Relaxed point defects in MgIrNi (Imma)

Each is one defect in a periodic cell, named by the atoms that it adds and removes. Nearby atoms may have rearranged, and its site needn't be the most stable one. Unless it was free, the lattice is the bulk crystal's, which may come from another functional.

One Mg vacancy (Ir16Mg15Ni16), relaxed in PBEsol:
47
Lattice="9.5906 0 0 -4.7953 -5.0916 -7.0535 4.7953 5.0916 -7.0535" pbc="T T T"
Ir 0 -0.004 -14.092
Mg 4.795 -1.257 -11.475
Mg 0 -1.118 -11.373
Ir -2.385 -2.54 -10.571
Ir 2.385 -2.54 -10.571
Ir 2.441 0.007 -10.598
Ir 7.149 0.007 -10.598
Mg 4.795 1.273 -9.672
Ni 3.595 -1.27 -8.805
Ni 5.996 -1.27 -8.805
Ni 1.203 -1.245 -8.815
Ni 8.387 -1.245 -8.815
Ni 3.595 3.816 -8.805
Ni 5.996 3.816 -8.805
Ni 8.387 3.791 -8.815
Ni 10.794 3.791 -8.815
Mg 2.258 1.273 -8.063
Mg 7.332 1.273 -8.063
Mg -2.395 -3.819 -7.941
Mg 2.395 -3.819 -7.941
Ir 0 -2.542 -7.085
Ir 4.795 0.01 -7.054
Ir 4.795 2.536 -7.054
Ir 4.795 -2.541 -7.039
Ir 0 -0.004 -7.018
Ir 9.591 2.55 -7.018
Mg 2.409 -1.249 -6.162
Mg 7.182 -1.249 -6.162
Mg 7.182 3.795 -6.162
Mg 11.999 3.795 -6.162
Ni -3.579 -3.819 -5.295
Ni -1.191 -3.819 -5.333
Ni 1.191 -3.819 -5.333
Ni 3.579 -3.819 -5.295
Ni 1.203 1.273 -5.267
Ni 3.599 1.273 -5.285
Ni 5.992 1.273 -5.285
Ni 8.387 1.273 -5.267
Mg 0 -1.289 -4.422
Mg 4.795 -1.428 -4.319
Ir -2.354 -2.553 -3.545
Ir 2.354 -2.553 -3.545
Ir 2.41 -0.006 -3.517
Ir 7.18 -0.006 -3.517
Mg 4.795 1.273 -2.657
Mg 9.591 1.273 -2.637
Ir 4.795 -0.004 -0.032
